Relaxed structures from a DFT study of the aqueous cleavage of the Ge-O bond of GeH2(SiH3)-OH (a cluster model of SiGe) by HCl; 3 further explicit waters, its parts already together

They can include metastable forms and fragments. Learned potentials proposed many of the starting structures.

The reactants' complex (1 Cl, 1 Ge, 13 H, 4 O and 1 Si atoms, singlet), relaxed in B3LYP-D4 in a continuum of water:
20
pbc="F F F"
Si -0.473 0.398 -2.294
Ge -0.198 2.198 -0.739
O 0.175 1.404 0.95
Cl -1.532 -2.837 1.08
O -1.782 0.096 1.929
O 2.221 -0.085 0.933
O 1.342 -2.44 -0.003
H -0.772 0.977 -3.627
H -1.594 -0.459 -1.843
H 0.783 -0.388 -2.349
H -1.454 3.009 -0.401
H 1.04 3.083 -0.923
H -0.616 0.869 1.346
H 1.921 -0.977 0.6
H -2.619 0.431 1.571
H -1.735 -0.857 1.641
H 1.019 0.795 0.971
H 2.579 -0.24 1.821
H 1.284 -2.402 -0.97
H 0.409 -2.575 0.305

The products' complex (1 Cl, 1 Ge, 13 H, 4 O and 1 Si atoms, singlet), relaxed in B3LYP-D4 in a continuum of water:
20
pbc="F F F"
Si -1.403 1.595 -0.058
Ge -2.426 -0.333 -1.028
O -0.253 -1.388 0.078
Cl -4.349 0.51 -1.954
O 2.889 0.716 0.669
O 1.899 -0.742 -1.431
O 1.001 -0.4 2.335
H 0.007 1.688 -0.504
H -1.45 1.479 1.42
H -2.138 2.814 -0.48
H -1.777 -0.942 -2.276
H -3.029 -1.379 -0.083
H -0.392 -2.347 0.075
H 0.508 -1.224 -0.542
H 2.263 0.361 1.348
H 3.77 0.444 0.969
H 2.332 -0.176 -0.743
H 1.663 -0.134 -2.148
H 0.467 -0.792 1.603
H 0.417 0.251 2.752

An intermediate (1 Cl, 1 Ge, 13 H, 4 O and 1 Si atoms, singlet), relaxed in B3LYP-D4 in a continuum of water:
20
pbc="F F F"
Si -1.441 0.657 1.364
Ge 0.699 1.428 0.646
O 1.634 -0.283 1.952
Cl -0.201 3.214 -0.692
O -0.922 0.786 -2.731
O 0.998 -2.446 0.518
O -0.778 -1.62 -1.379
H -2.375 0.663 0.214
H -1.363 -0.705 1.947
H -1.933 1.605 2.396
H 1.45 0.775 -0.515
H 1.531 2.343 1.548
H 2.598 -0.179 1.992
H -0.729 1.574 -2.184
H -0.262 0.816 -3.441
H -0.804 -0.738 -1.824
H 1.475 -1.132 1.449
H 1.736 -2.85 0.036
H 0.38 -2.116 -0.183
H -1.693 -1.793 -1.112

An intermediate (1 Cl, 1 Ge, 13 H, 4 O and 1 Si atoms, singlet), relaxed in B3LYP-D4 in a continuum of water:
20
pbc="F F F"
Si 0.909 0.862 1.441
Ge 1.086 -0.28 -0.651
O 1.177 -2.248 0.245
Cl -2.604 0.12 0.606
O -1.22 -2.586 1.261
O 0.945 1.624 -1.69
O -1.603 2.234 -1.447
H 2.297 1.203 1.857
H 0.308 -0.02 2.466
H 0.137 2.115 1.289
H -0.104 -0.805 -1.448
H 2.468 -0.502 -1.27
H 1.857 -2.385 0.926
H 0.286 -2.457 0.672
H -1.725 -3.283 0.814
H -1.69 -1.742 1.038
H 1.179 1.55 -2.63
H -1.941 1.575 -0.787
H -1.745 3.099 -1.032
H -0.016 1.928 -1.658

A reactant or product on its own (1 Cl, 1 Ge, 5 H and 1 Si atoms, singlet), relaxed in B3LYP-D4 in a continuum of water:
8
pbc="F F F"
Si 1.257 -0.003 -0.091
Ge -1.104 -0.201 0.232
Cl -1.981 1.481 -0.955
H 1.695 1.323 0.409
H 1.95 -1.082 0.655
H 1.548 -0.119 -1.541
H -1.608 0.056 1.661
H -1.758 -1.455 -0.37
